Relaxed surfaces of CuTiNi3 (P-3m1)

Miller indices refer to the conventional cell with roughly a = 5.1 Å, c = 20.6 Å. A slab's termination, or an adsorbate's site, needn't be the most stable one. Unless it was free, the lattice is the bulk crystal's, which may come from another functional.

A (0001) slab (8 Cu, 24 Ni and 8 Ti atoms), relaxed in RPBE:
40
Lattice="5.159 0 0 -2.5795 4.4678 0 0 0 33.6805" pbc="T T F"
Cu 1.282 0.74 7.382
Cu 3.877 0.74 7.382
Cu 0 2.979 7.385
Cu 2.579 2.987 7.382
Ni -1.283 2.238 9.484
Ni 1.283 2.238 9.484
Ni 0 4.461 9.484
Ti 0 0 9.612
Ni 0 1.536 11.587
Ti 2.579 1.489 11.578
Ni -1.249 3.7 11.587
Ni 1.249 3.7 11.587
Ti 0 0 13.643
Ni -1.251 2.256 13.703
Ni 1.251 2.256 13.703
Ni 0 4.423 13.703
Ti 2.579 1.489 15.747
Ni 0 1.481 15.798
Ni -1.297 3.727 15.798
Ni 1.297 3.727 15.798
Ni 1.283 0.741 17.882
Ni 3.876 0.741 17.882
Ti 0 2.979 17.934
Ni 2.579 2.987 17.882
Ti 0 0 20.037
Ni 2.579 0.045 19.978
Ni 1.329 2.211 19.978
Ni 3.83 2.211 19.978
Ni 1.33 0.768 22.094
Ni 3.829 0.768 22.094
Ni 2.579 2.932 22.094
Ti 0 2.979 22.102
Ti 0 0 24.068
Ni 2.579 0.007 24.197
Ni 1.296 2.23 24.197
Ni 3.863 2.23 24.197
Cu 0 1.481 26.299
Cu 2.579 1.489 26.296
Cu -1.297 3.728 26.299
Cu 1.297 3.728 26.299

A (0001) slab with H added as an adsorbate (24 Cu, 1 H, 72 Ni and 24 Ti atoms), relaxed in RPBE with the first 60 atoms held:
121
Lattice="0 8.9356 0 -7.7384 4.4678 0 0 0 33.6805" pbc="T T F"
Cu -1.282 0.74 6.132
Cu -5.159 2.979 6.135
Cu -2.579 2.987 6.132
Cu 0 2.979 6.135
Cu -6.456 5.208 6.132
Cu -3.862 5.208 6.132
Cu -1.297 5.208 6.132
Cu -2.579 7.446 6.135
Cu -5.159 7.455 6.132
Cu 0 7.455 6.132
Cu -6.441 9.676 6.132
Cu -3.877 9.676 6.132
Ni -3.876 2.238 8.234
Ni -1.283 2.238 8.234
Ni -5.159 4.461 8.234
Ni 0 4.461 8.234
Ni -6.455 6.705 8.234
Ni -3.863 6.705 8.234
Ni -1.296 6.705 8.234
Ni -2.579 8.928 8.234
Ni -6.442 11.173 8.234
Ti 0 0 8.362
Ti -2.579 4.468 8.362
Ti -5.159 8.936 8.362
Ti -2.579 1.489 10.328
Ni 0 1.536 10.337
Ni -6.408 3.7 10.337
Ni -3.91 3.7 10.337
Ni -1.249 3.7 10.337
Ti -5.159 5.957 10.328
Ni -2.579 6.004 10.337
Ti 0 5.957 10.328
Ni -6.489 8.168 10.337
Ni -3.829 8.168 10.337
Ni -1.33 8.168 10.337
Ni -5.159 10.471 10.337
Ti 0 0 12.393
Ti -2.579 4.468 12.393
Ti -5.159 8.936 12.393
Ni -3.908 2.256 12.453
Ni -1.251 2.256 12.453
Ni -5.159 4.423 12.453
Ni 0 4.423 12.453
Ni -6.488 6.724 12.453
Ni -3.83 6.724 12.453
Ni -1.329 6.724 12.453
Ni -2.579 8.89 12.453
Ni -6.41 11.192 12.453
Ti -2.579 1.489 14.497
Ni 0 1.481 14.548
Ni -6.456 3.727 14.548
Ni -3.862 3.727 14.548
Ni -1.297 3.727 14.548
Ni -2.579 5.949 14.548
Ti -5.159 5.957 14.497
Ti 0 5.957 14.497
Ni -6.442 8.195 14.548
Ni -3.876 8.195 14.548
Ni -1.283 8.195 14.548
Ni -5.159 10.417 14.548
Ni -1.283 0.741 16.633
Ni -2.579 2.986 16.633
Ni -6.456 5.209 16.633
Ni -3.862 5.209 16.633
Ni -1.297 5.208 16.633
Ni -5.159 7.454 16.633
Ni 0 7.454 16.633
Ni -6.442 9.676 16.633
Ni -3.876 9.676 16.633
Ti -5.159 2.979 16.688
Ti 0 2.979 16.687
Ti -2.579 7.446 16.687
Ni -3.829 2.211 18.727
Ni -1.328 2.211 18.729
Ni -5.159 4.514 18.727
Ni -0.001 4.512 18.729
Ni -6.41 6.68 18.729
Ni -3.908 6.68 18.729
Ni -1.252 6.679 18.729
Ni -2.579 8.98 18.729
Ni -6.489 11.146 18.727
Ti 0 0 18.795
Ti -2.58 4.468 18.795
Ti -5.159 8.936 18.795
Ni -1.331 0.768 20.847
Ni -2.578 2.934 20.845
Ti 0 2.979 20.849
Ni -6.411 5.236 20.845
Ni -3.907 5.236 20.845
Ni -1.249 5.236 20.847
Ni -5.159 7.399 20.847
Ti -2.579 7.446 20.849
Ni -0.002 7.402 20.845
Ni -6.488 9.701 20.845
Ni -3.83 9.701 20.845
Ti -5.159 2.979 20.851
Ti -7.724 4.459 22.847
Ti -2.594 4.459 22.847
Ti -5.159 8.952 22.847
Ni -3.865 2.231 22.927
Ni -1.295 2.229 22.943
Ni -5.159 4.473 22.927
Ni -0.002 4.475 22.943
Ni -6.442 6.7 22.943
Ni -3.876 6.7 22.943
Ni -1.285 6.697 22.943
Ni -2.578 8.943 22.943
Ni -6.453 11.167 22.927
Cu -2.564 1.48 25.028
Cu -1.31 3.72 25.048
Cu -7.726 5.941 25.048
Cu -2.592 5.941 25.048
Cu -0.016 5.948 25.028
Cu -5.159 5.975 25.028
Cu -6.441 8.21 25.048
Cu -3.877 8.21 25.048
Cu -1.269 8.188 25.048
Cu -6.422 3.708 25.11
Cu -3.896 3.708 25.11
Cu -5.159 10.456 25.11
H -5.159 2.979 26.146

A (0001) slab with H added as an adsorbate (24 Cu, 1 H, 72 Ni and 24 Ti atoms), relaxed in RPBE with the first 60 atoms held:
121
Lattice="0 8.9356 0 -7.7384 4.4678 0 0 0 33.6805" pbc="T T F"
Cu -1.282 0.74 6.132
Cu -5.159 2.979 6.135
Cu -2.579 2.987 6.132
Cu 0 2.979 6.135
Cu -6.456 5.208 6.132
Cu -3.862 5.208 6.132
Cu -1.297 5.208 6.132
Cu -2.579 7.446 6.135
Cu -5.159 7.455 6.132
Cu 0 7.455 6.132
Cu -6.441 9.676 6.132
Cu -3.877 9.676 6.132
Ni -3.876 2.238 8.234
Ni -1.283 2.238 8.234
Ni -5.159 4.461 8.234
Ni 0 4.461 8.234
Ni -6.455 6.705 8.234
Ni -3.863 6.705 8.234
Ni -1.296 6.705 8.234
Ni -2.579 8.928 8.234
Ni -6.442 11.173 8.234
Ti 0 0 8.362
Ti -2.579 4.468 8.362
Ti -5.159 8.936 8.362
Ti -2.579 1.489 10.328
Ni 0 1.536 10.337
Ni -6.408 3.7 10.337
Ni -3.91 3.7 10.337
Ni -1.249 3.7 10.337
Ti -5.159 5.957 10.328
Ni -2.579 6.004 10.337
Ti 0 5.957 10.328
Ni -6.489 8.168 10.337
Ni -3.829 8.168 10.337
Ni -1.33 8.168 10.337
Ni -5.159 10.471 10.337
Ti 0 0 12.393
Ti -2.579 4.468 12.393
Ti -5.159 8.936 12.393
Ni -3.908 2.256 12.453
Ni -1.251 2.256 12.453
Ni -5.159 4.423 12.453
Ni 0 4.423 12.453
Ni -6.488 6.724 12.453
Ni -3.83 6.724 12.453
Ni -1.329 6.724 12.453
Ni -2.579 8.89 12.453
Ni -6.41 11.192 12.453
Ti -2.579 1.489 14.497
Ni 0 1.481 14.548
Ni -6.456 3.727 14.548
Ni -3.862 3.727 14.548
Ni -1.297 3.727 14.548
Ni -2.579 5.949 14.548
Ti -5.159 5.957 14.497
Ti 0 5.957 14.497
Ni -6.442 8.195 14.548
Ni -3.876 8.195 14.548
Ni -1.283 8.195 14.548
Ni -5.159 10.417 14.548
Ni -1.282 0.741 16.634
Ni -2.579 2.986 16.633
Ni -6.456 5.208 16.632
Ni -3.862 5.208 16.632
Ni -1.296 5.209 16.633
Ni -5.159 7.454 16.632
Ni 0 7.455 16.634
Ni -6.442 9.677 16.633
Ni -3.876 9.677 16.633
Ti -5.159 2.979 16.686
Ti 0 2.978 16.686
Ti -2.579 7.446 16.686
Ni -3.832 2.213 18.728
Ni -1.329 2.21 18.731
Ni -5.161 4.512 18.727
Ni 0 4.511 18.728
Ni -6.411 6.677 18.727
Ni -3.909 6.679 18.726
Ni -1.25 6.679 18.728
Ni -2.58 8.981 18.728
Ni -6.489 11.148 18.731
Ti -2.579 4.466 18.789
Ti -5.16 8.937 18.789
Ti -0.001 8.935 18.792
Ni -2.577 2.927 20.843
Ni -6.409 5.236 20.849
Ni -3.911 5.23 20.833
Ni -1.248 5.236 20.844
Ni -5.165 7.401 20.833
Ni -6.492 9.708 20.843
Ni -3.828 9.704 20.844
Ti -5.159 2.983 20.857
Ti -7.735 7.444 20.857
Ti -2.584 7.444 20.854
Ni -0.003 7.401 20.852
Ni -1.33 9.701 20.852
Ti -7.736 4.469 22.833
Ti -2.577 4.475 22.818
Ti -5.152 8.934 22.818
Ni -3.859 2.23 22.945
Ni -1.294 2.229 22.944
Ni -3.868 6.703 22.894
Ni -7.736 8.946 22.945
Ni -6.455 11.168 22.944
Ni -5.151 4.494 22.968
Ni -6.421 6.696 22.968
Ni -1.295 6.695 22.957
Ni -2.588 8.935 22.957
Cu -2.563 1.487 25.043
Cu -6.436 3.741 25.046
Cu -3.849 3.713 25.036
Cu -1.297 3.743 25.04
Cu -7.717 5.96 25.046
Cu -6.448 8.213 25.036
Cu -7.732 10.441 25.043
Cu -5.145 10.409 25.04
Cu -5.122 5.979 25.128
Cu -2.587 5.98 25.102
Cu -3.854 8.173 25.102
Cu -1.266 8.205 25.054
H -3.777 6.755 26.127

A (0001) slab with H added as an adsorbate (24 Cu, 1 H, 72 Ni and 24 Ti atoms), relaxed in RPBE with the first 60 atoms held:
121
Lattice="0 8.9356 0 -7.7384 4.4678 0 0 0 33.6805" pbc="T T F"
Cu -1.282 0.74 6.132
Cu -5.159 2.979 6.135
Cu -2.579 2.987 6.132
Cu 0 2.979 6.135
Cu -6.456 5.208 6.132
Cu -3.862 5.208 6.132
Cu -1.297 5.208 6.132
Cu -2.579 7.446 6.135
Cu -5.159 7.455 6.132
Cu 0 7.455 6.132
Cu -6.441 9.676 6.132
Cu -3.877 9.676 6.132
Ni -3.876 2.238 8.234
Ni -1.283 2.238 8.234
Ni -5.159 4.461 8.234
Ni 0 4.461 8.234
Ni -6.455 6.705 8.234
Ni -3.863 6.705 8.234
Ni -1.296 6.705 8.234
Ni -2.579 8.928 8.234
Ni -6.442 11.173 8.234
Ti 0 0 8.362
Ti -2.579 4.468 8.362
Ti -5.159 8.936 8.362
Ti -2.579 1.489 10.328
Ni 0 1.536 10.337
Ni -6.408 3.7 10.337
Ni -3.91 3.7 10.337
Ni -1.249 3.7 10.337
Ti -5.159 5.957 10.328
Ni -2.579 6.004 10.337
Ti 0 5.957 10.328
Ni -6.489 8.168 10.337
Ni -3.829 8.168 10.337
Ni -1.33 8.168 10.337
Ni -5.159 10.471 10.337
Ti 0 0 12.393
Ti -2.579 4.468 12.393
Ti -5.159 8.936 12.393
Ni -3.908 2.256 12.453
Ni -1.251 2.256 12.453
Ni -5.159 4.423 12.453
Ni 0 4.423 12.453
Ni -6.488 6.724 12.453
Ni -3.83 6.724 12.453
Ni -1.329 6.724 12.453
Ni -2.579 8.89 12.453
Ni -6.41 11.192 12.453
Ti -2.579 1.489 14.497
Ni 0 1.481 14.548
Ni -6.456 3.727 14.548
Ni -3.862 3.727 14.548
Ni -1.297 3.727 14.548
Ni -2.579 5.949 14.548
Ti -5.159 5.957 14.497
Ti 0 5.957 14.497
Ni -6.442 8.195 14.548
Ni -3.876 8.195 14.548
Ni -1.283 8.195 14.548
Ni -5.159 10.417 14.548
Ni -1.283 0.741 16.634
Ni -2.579 2.986 16.635
Ni -6.455 5.209 16.634
Ni -3.863 5.209 16.635
Ni -1.296 5.209 16.635
Ni -5.159 7.454 16.635
Ni 0 7.454 16.634
Ni -6.442 9.676 16.635
Ni -3.876 9.676 16.635
Ti -5.159 2.978 16.685
Ti 0 2.979 16.685
Ti -2.58 7.446 16.685
Ni -3.83 2.211 18.733
Ni -1.328 2.213 18.731
Ni -5.158 4.512 18.731
Ni 0 4.513 18.733
Ni -6.41 6.68 18.731
Ni -3.909 6.679 18.733
Ni -1.252 6.679 18.731
Ni -2.58 8.979 18.731
Ni -6.486 11.147 18.731
Ti 0 0 18.782
Ti -2.579 4.468 18.787
Ti -5.159 8.936 18.787
Ni -1.334 0.77 20.84
Ni -6.405 5.238 20.84
Ni 0 7.395 20.84
Ni -2.577 2.933 20.85
Ti -5.156 2.977 20.861
Ti 0 2.982 20.861
Ni -3.91 5.233 20.85
Ni -1.251 5.237 20.85
Ni -5.161 7.401 20.85
Ti -2.583 7.444 20.861
Ni -6.487 9.705 20.85
Ni -3.829 9.701 20.85
Ti 0 0 22.771
Ti -2.579 4.468 22.821
Ti -5.159 8.936 22.821
Ni -3.864 2.231 22.948
Ni 0 4.474 22.948
Ni -3.874 6.699 22.948
Ni -1.294 2.225 22.964
Ni -5.165 4.476 22.964
Ni -6.444 6.692 22.964
Ni -1.28 6.703 22.964
Ni -2.574 8.944 22.964
Ni -6.459 11.17 22.964
Cu -2.607 1.505 25.052
Cu 0 1.474 25.064
Cu -6.462 3.731 25.064
Cu -3.865 3.732 25.055
Cu -1.3 3.723 25.055
Cu -2.574 5.949 25.055
Cu 0 5.925 25.052
Cu -5.131 5.973 25.052
Cu -6.439 8.19 25.055
Cu -3.874 8.2 25.055
Cu -1.276 8.199 25.064
Cu -5.165 10.416 25.055
H 0 0 26.034

A (0001) slab with OH added as an adsorbate (24 Cu, 1 H, 72 Ni, 1 O and 24 Ti atoms), relaxed in RPBE with the first 60 atoms held:
122
Lattice="0 8.9356 0 -7.7384 4.4678 0 0 0 33.6805" pbc="T T F"
Cu -1.282 0.74 6.132
Cu -5.159 2.979 6.135
Cu -2.579 2.987 6.132
Cu 0 2.979 6.135
Cu -6.456 5.208 6.132
Cu -3.862 5.208 6.132
Cu -1.297 5.208 6.132
Cu -2.579 7.446 6.135
Cu -5.159 7.455 6.132
Cu 0 7.455 6.132
Cu -6.441 9.676 6.132
Cu -3.877 9.676 6.132
Ni -3.876 2.238 8.234
Ni -1.283 2.238 8.234
Ni -5.159 4.461 8.234
Ni 0 4.461 8.234
Ni -6.455 6.705 8.234
Ni -3.863 6.705 8.234
Ni -1.296 6.705 8.234
Ni -2.579 8.928 8.234
Ni -6.442 11.173 8.234
Ti 0 0 8.362
Ti -2.579 4.468 8.362
Ti -5.159 8.936 8.362
Ti -2.579 1.489 10.328
Ni 0 1.536 10.337
Ni -6.408 3.7 10.337
Ni -3.91 3.7 10.337
Ni -1.249 3.7 10.337
Ti -5.159 5.957 10.328
Ni -2.579 6.004 10.337
Ti 0 5.957 10.328
Ni -6.489 8.168 10.337
Ni -3.829 8.168 10.337
Ni -1.33 8.168 10.337
Ni -5.159 10.471 10.337
Ti 0 0 12.393
Ti -2.579 4.468 12.393
Ti -5.159 8.936 12.393
Ni -3.908 2.256 12.453
Ni -1.251 2.256 12.453
Ni -5.159 4.423 12.453
Ni 0 4.423 12.453
Ni -6.488 6.724 12.453
Ni -3.83 6.724 12.453
Ni -1.329 6.724 12.453
Ni -2.579 8.89 12.453
Ni -6.41 11.192 12.453
Ti -2.579 1.489 14.497
Ni 0 1.481 14.548
Ni -6.456 3.727 14.548
Ni -3.862 3.727 14.548
Ni -1.297 3.727 14.548
Ni -2.579 5.949 14.548
Ti -5.159 5.957 14.497
Ti 0 5.957 14.497
Ni -6.442 8.195 14.548
Ni -3.876 8.195 14.548
Ni -1.283 8.195 14.548
Ni -5.159 10.417 14.548
Ni -1.283 0.741 16.631
Ni -2.58 2.987 16.632
Ni -6.456 5.208 16.632
Ni -3.862 5.208 16.632
Ni -1.297 5.208 16.631
Ni -5.159 7.454 16.631
Ni 0.001 7.455 16.632
Ni -6.441 9.677 16.632
Ni -3.877 9.677 16.632
Ti -5.159 2.979 16.686
Ti 0 2.979 16.684
Ti -2.579 7.446 16.684
Ni -3.831 2.212 18.728
Ni -1.331 2.211 18.724
Ni -5.159 4.512 18.728
Ni -6.408 6.677 18.724
Ni -3.91 6.677 18.724
Ni -1.248 6.679 18.724
Ni -7.737 8.983 18.724
Ni -2.581 8.983 18.724
Ni -6.487 11.148 18.728
Ti -0.001 0.001 18.794
Ti -2.579 4.468 18.794
Ti -5.159 8.934 18.794
Ni -1.331 0.769 20.839
Ni -2.583 2.934 20.846
Ti 0 2.979 20.83
Ni -6.409 5.232 20.846
Ni -3.909 5.232 20.846
Ni -1.248 5.237 20.839
Ni -5.159 7.398 20.839
Ti -2.579 7.446 20.83
Ni -6.485 9.705 20.846
Ni -3.833 9.705 20.846
Ni -7.735 11.87 20.846
Ti -5.159 2.979 20.857
Ni -1.293 2.231 22.922
Ti -7.723 4.459 22.854
Ti -2.595 4.459 22.854
Ni -0.001 4.472 22.922
Ni -6.445 6.7 22.922
Ni -3.873 6.7 22.922
Ni -1.286 6.699 22.922
Ni -2.579 8.94 22.922
Ti -5.159 8.954 22.854
Ni -3.871 2.235 22.952
Ni -5.159 4.466 22.952
Ni -6.447 11.171 22.952
Cu -2.548 1.471 24.996
Cu -0.002 1.495 25.039
Cu -1.283 3.722 25.039
Cu -0.032 5.939 24.996
Cu -5.159 5.994 24.996
Cu -2.577 5.963 25.039
Cu -6.453 8.186 25.039
Cu -3.865 8.186 25.039
Cu -1.296 8.19 25.039
Cu -6.508 3.757 25.115
Cu -3.81 3.757 25.115
Cu -5.159 10.356 25.115
O -5.159 2.979 26.484
H -5.159 2.979 27.453

A (0001) slab with OH added as an adsorbate (24 Cu, 1 H, 72 Ni, 1 O and 24 Ti atoms), relaxed in RPBE with the first 60 atoms held:
122
Lattice="0 8.9356 0 -7.7384 4.4678 0 0 0 33.6805" pbc="T T F"
Cu -1.282 0.74 6.132
Cu -5.159 2.979 6.135
Cu -2.579 2.987 6.132
Cu 0 2.979 6.135
Cu -6.456 5.208 6.132
Cu -3.862 5.208 6.132
Cu -1.297 5.208 6.132
Cu -2.579 7.446 6.135
Cu -5.159 7.455 6.132
Cu 0 7.455 6.132
Cu -6.441 9.676 6.132
Cu -3.877 9.676 6.132
Ni -3.876 2.238 8.234
Ni -1.283 2.238 8.234
Ni -5.159 4.461 8.234
Ni 0 4.461 8.234
Ni -6.455 6.705 8.234
Ni -3.863 6.705 8.234
Ni -1.296 6.705 8.234
Ni -2.579 8.928 8.234
Ni -6.442 11.173 8.234
Ti 0 0 8.362
Ti -2.579 4.468 8.362
Ti -5.159 8.936 8.362
Ti -2.579 1.489 10.328
Ni 0 1.536 10.337
Ni -6.408 3.7 10.337
Ni -3.91 3.7 10.337
Ni -1.249 3.7 10.337
Ti -5.159 5.957 10.328
Ni -2.579 6.004 10.337
Ti 0 5.957 10.328
Ni -6.489 8.168 10.337
Ni -3.829 8.168 10.337
Ni -1.33 8.168 10.337
Ni -5.159 10.471 10.337
Ti 0 0 12.393
Ti -2.579 4.468 12.393
Ti -5.159 8.936 12.393
Ni -3.908 2.256 12.453
Ni -1.251 2.256 12.453
Ni -5.159 4.423 12.453
Ni 0 4.423 12.453
Ni -6.488 6.724 12.453
Ni -3.83 6.724 12.453
Ni -1.329 6.724 12.453
Ni -2.579 8.89 12.453
Ni -6.41 11.192 12.453
Ti -2.579 1.489 14.497
Ni 0 1.481 14.548
Ni -6.456 3.727 14.548
Ni -3.862 3.727 14.548
Ni -1.297 3.727 14.548
Ni -2.579 5.949 14.548
Ti -5.159 5.957 14.497
Ti 0 5.957 14.497
Ni -6.442 8.195 14.548
Ni -3.876 8.195 14.548
Ni -1.283 8.195 14.548
Ni -5.159 10.417 14.548
Ni -1.283 0.74 16.633
Ni -2.579 2.987 16.632
Ni -6.455 5.209 16.632
Ni -3.862 5.209 16.633
Ni -1.296 5.209 16.632
Ni -5.158 7.454 16.633
Ni 0 7.455 16.633
Ni -6.441 9.677 16.632
Ni -3.876 9.676 16.632
Ti -5.159 2.979 16.684
Ti 0 2.978 16.684
Ti -2.58 7.446 16.685
Ni -3.831 2.211 18.725
Ni -1.329 2.209 18.727
Ni -5.159 4.514 18.726
Ni 0 4.513 18.725
Ni -6.409 6.678 18.726
Ni -3.907 6.68 18.73
Ni -1.252 6.68 18.729
Ni -2.579 8.979 18.729
Ni -6.489 11.148 18.727
Ti 0 0 18.788
Ti -2.58 4.468 18.789
Ti -5.159 8.936 18.789
Ni -2.577 2.931 20.837
Ti -5.158 2.984 20.845
Ni -6.409 5.235 20.845
Ni -3.911 5.236 20.845
Ni -1.248 5.237 20.842
Ti -7.733 7.445 20.845
Ni -5.16 7.399 20.845
Ni -0.005 7.4 20.848
Ni -6.489 9.706 20.837
Ni -3.827 9.704 20.842
Ni -1.332 9.699 20.848
Ti -2.586 7.442 20.861
Ti -7.733 4.471 22.823
Ti -2.579 4.486 22.825
Ti -5.143 8.926 22.825
Ni -3.863 2.234 22.927
Ni -1.296 2.234 22.926
Ni -7.735 8.941 22.927
Ni -6.451 11.164 22.926
Ni -5.16 4.493 22.961
Ni -6.428 6.689 22.961
Ni -3.877 6.697 22.956
Ni -1.289 6.691 22.957
Ni -2.588 8.942 22.957
Cu -2.57 1.507 25.03
Cu -0.012 1.483 25.039
Cu -3.862 3.696 25.013
Cu -1.29 3.722 25.033
Cu -6.469 8.211 25.013
Cu -1.259 8.208 25.024
Cu -7.718 10.424 25.03
Cu -5.161 10.425 25.033
Cu -6.46 12.651 25.039
Cu -5.217 5.923 25.125
Cu -2.53 5.936 25.102
Cu -3.863 8.245 25.102
O -3.829 6.725 26.508
H -3.746 6.773 27.473

A (0001) slab with OH added as an adsorbate (24 Cu, 1 H, 72 Ni, 1 O and 24 Ti atoms), relaxed in RPBE with the first 60 atoms held:
122
Lattice="0 8.9356 0 -7.7384 4.4678 0 0 0 33.6805" pbc="T T F"
Cu -1.282 0.74 6.132
Cu -5.159 2.979 6.135
Cu -2.579 2.987 6.132
Cu 0 2.979 6.135
Cu -6.456 5.208 6.132
Cu -3.862 5.208 6.132
Cu -1.297 5.208 6.132
Cu -2.579 7.446 6.135
Cu -5.159 7.455 6.132
Cu 0 7.455 6.132
Cu -6.441 9.676 6.132
Cu -3.877 9.676 6.132
Ni -3.876 2.238 8.234
Ni -1.283 2.238 8.234
Ni -5.159 4.461 8.234
Ni 0 4.461 8.234
Ni -6.455 6.705 8.234
Ni -3.863 6.705 8.234
Ni -1.296 6.705 8.234
Ni -2.579 8.928 8.234
Ni -6.442 11.173 8.234
Ti 0 0 8.362
Ti -2.579 4.468 8.362
Ti -5.159 8.936 8.362
Ti -2.579 1.489 10.328
Ni 0 1.536 10.337
Ni -6.408 3.7 10.337
Ni -3.91 3.7 10.337
Ni -1.249 3.7 10.337
Ti -5.159 5.957 10.328
Ni -2.579 6.004 10.337
Ti 0 5.957 10.328
Ni -6.489 8.168 10.337
Ni -3.829 8.168 10.337
Ni -1.33 8.168 10.337
Ni -5.159 10.471 10.337
Ti 0 0 12.393
Ti -2.579 4.468 12.393
Ti -5.159 8.936 12.393
Ni -3.908 2.256 12.453
Ni -1.251 2.256 12.453
Ni -5.159 4.423 12.453
Ni 0 4.423 12.453
Ni -6.488 6.724 12.453
Ni -3.83 6.724 12.453
Ni -1.329 6.724 12.453
Ni -2.579 8.89 12.453
Ni -6.41 11.192 12.453
Ti -2.579 1.489 14.497
Ni 0 1.481 14.548
Ni -6.456 3.727 14.548
Ni -3.862 3.727 14.548
Ni -1.297 3.727 14.548
Ni -2.579 5.949 14.548
Ti -5.159 5.957 14.497
Ti 0 5.957 14.497
Ni -6.442 8.195 14.548
Ni -3.876 8.195 14.548
Ni -1.283 8.195 14.548
Ni -5.159 10.417 14.548
Ni -1.283 0.741 16.633
Ni -2.579 2.987 16.635
Ni -6.456 5.208 16.633
Ni -3.862 5.208 16.635
Ni -1.297 5.209 16.635
Ni -5.159 7.454 16.635
Ni 0 7.454 16.633
Ni -6.441 9.676 16.635
Ni -3.876 9.676 16.635
Ti -5.159 2.978 16.683
Ti 0 2.979 16.683
Ti -2.58 7.446 16.683
Ni -3.828 2.21 18.734
Ni -1.328 2.212 18.729
Ni -5.158 4.512 18.729
Ni 0 4.515 18.734
Ni -6.41 6.68 18.729
Ni -3.91 6.678 18.734
Ni -1.252 6.679 18.729
Ni -2.58 8.98 18.729
Ni -6.487 11.147 18.729
Ti 0 0 18.783
Ti -2.579 4.468 18.789
Ti -5.159 8.936 18.789
Ni -1.335 0.771 20.838
Ni -6.404 5.238 20.838
Ni 0 7.394 20.838
Ni -2.573 2.933 20.854
Ti -5.157 2.977 20.85
Ti 0 2.981 20.85
Ni -3.912 5.23 20.854
Ni -1.253 5.241 20.854
Ni -5.165 7.401 20.854
Ti -2.582 7.445 20.85
Ni -6.485 9.708 20.854
Ni -3.827 9.698 20.854
Ti 0 0 22.775
Ti -2.579 4.468 22.827
Ti -5.159 8.936 22.827
Ni -3.868 2.233 22.932
Ni 0 4.469 22.932
Ni -3.871 6.701 22.932
Ni -1.29 2.224 22.964
Ni -5.168 4.473 22.964
Ni -6.449 6.692 22.964
Ni -1.281 6.707 22.964
Ni -2.571 8.941 22.964
Ni -6.457 11.174 22.964
Cu -2.622 1.514 25.02
Cu 0 5.908 25.02
Cu -5.117 5.982 25.02
Cu 0 1.536 25.074
Cu -6.408 3.7 25.074
Cu -3.853 3.731 25.056
Cu -1.305 3.734 25.056
Cu -2.581 5.939 25.056
Cu -6.434 8.201 25.056
Cu -3.886 8.199 25.056
Cu -1.33 8.168 25.074
Cu -5.157 10.407 25.056
O 0 0 26.482
H 0 0 27.452

A (0001) slab with OH added as an adsorbate (24 Cu, 1 H, 72 Ni, 1 O and 24 Ti atoms), relaxed in RPBE with the first 60 atoms held:
122
Lattice="0 8.9356 0 -7.7384 4.4678 0 0 0 33.6805" pbc="T T F"
Cu -1.282 0.74 6.132
Cu -5.159 2.979 6.135
Cu -2.579 2.987 6.132
Cu 0 2.979 6.135
Cu -6.456 5.208 6.132
Cu -3.862 5.208 6.132
Cu -1.297 5.208 6.132
Cu -2.579 7.446 6.135
Cu -5.159 7.455 6.132
Cu 0 7.455 6.132
Cu -6.441 9.676 6.132
Cu -3.877 9.676 6.132
Ni -3.876 2.238 8.234
Ni -1.283 2.238 8.234
Ni -5.159 4.461 8.234
Ni 0 4.461 8.234
Ni -6.455 6.705 8.234
Ni -3.863 6.705 8.234
Ni -1.296 6.705 8.234
Ni -2.579 8.928 8.234
Ni -6.442 11.173 8.234
Ti 0 0 8.362
Ti -2.579 4.468 8.362
Ti -5.159 8.936 8.362
Ti -2.579 1.489 10.328
Ni 0 1.536 10.337
Ni -6.408 3.7 10.337
Ni -3.91 3.7 10.337
Ni -1.249 3.7 10.337
Ti -5.159 5.957 10.328
Ni -2.579 6.004 10.337
Ti 0 5.957 10.328
Ni -6.489 8.168 10.337
Ni -3.829 8.168 10.337
Ni -1.33 8.168 10.337
Ni -5.159 10.471 10.337
Ti 0 0 12.393
Ti -2.579 4.468 12.393
Ti -5.159 8.936 12.393
Ni -3.908 2.256 12.453
Ni -1.251 2.256 12.453
Ni -5.159 4.423 12.453
Ni 0 4.423 12.453
Ni -6.488 6.724 12.453
Ni -3.83 6.724 12.453
Ni -1.329 6.724 12.453
Ni -2.579 8.89 12.453
Ni -6.41 11.192 12.453
Ti -2.579 1.489 14.497
Ni 0 1.481 14.548
Ni -6.456 3.727 14.548
Ni -3.862 3.727 14.548
Ni -1.297 3.727 14.548
Ni -2.579 5.949 14.548
Ti -5.159 5.957 14.497
Ti 0 5.957 14.497
Ni -6.442 8.195 14.548
Ni -3.876 8.195 14.548
Ni -1.283 8.195 14.548
Ni -5.159 10.417 14.548
Ni -1.282 0.741 16.633
Ni -2.579 2.986 16.632
Ni -6.455 5.208 16.635
Ni -3.862 5.208 16.632
Ni -1.296 5.208 16.632
Ni -5.159 7.454 16.635
Ni 0.001 7.454 16.635
Ni -6.442 9.676 16.635
Ni -3.877 9.676 16.633
Ti -5.159 2.978 16.683
Ti 0.001 2.978 16.683
Ti -2.579 7.447 16.684
Ni -3.83 2.211 18.727
Ni -1.328 2.211 18.727
Ni -5.159 4.511 18.728
Ni -6.409 6.677 18.734
Ni -3.908 6.68 18.728
Ni -1.25 6.68 18.728
Ni -7.737 8.979 18.728
Ni -2.579 8.981 18.728
Ni -6.487 11.145 18.734
Ti -7.737 4.468 18.788
Ti -2.579 4.469 18.781
Ti -5.159 8.936 18.788
Ni -1.326 0.767 20.844
Ni -2.579 2.923 20.832
Ni -3.911 5.235 20.835
Ni -1.247 5.235 20.835
Ni -5.158 7.398 20.846
Ni 0.001 7.398 20.846
Ni -3.832 9.703 20.844
Ti -5.154 2.977 20.856
Ti -0.003 2.977 20.856
Ni -6.401 5.23 20.86
Ti -2.579 7.454 20.851
Ni -6.495 9.698 20.86
Ti -0.008 0.004 22.817
Ti -2.578 4.456 22.784
Ti -5.149 8.94 22.817
Ni -6.443 6.707 22.935
Ni -3.88 6.697 22.937
Ni -1.276 6.697 22.937
Ni -6.452 11.175 22.935
Ni -3.85 2.236 22.954
Ni -1.307 2.236 22.954
Ni -5.141 4.473 22.981
Ni -0.016 4.473 22.981
Ni -2.578 8.961 22.969
Cu -7.716 5.945 25.019
Cu -5.167 5.994 25.045
Cu -2.578 6.012 24.987
Cu -3.888 8.197 25.049
Cu -1.267 8.196 25.049
Cu -5.178 10.413 25.019
Cu -7.726 10.461 25.045
Cu -6.466 3.742 25.055
Cu -3.921 3.778 25.078
Cu -1.234 3.778 25.078
Cu -6.428 8.209 25.055
Cu -2.577 10.344 25.108
O -2.578 3.047 26.451
H -2.579 3.186 27.412
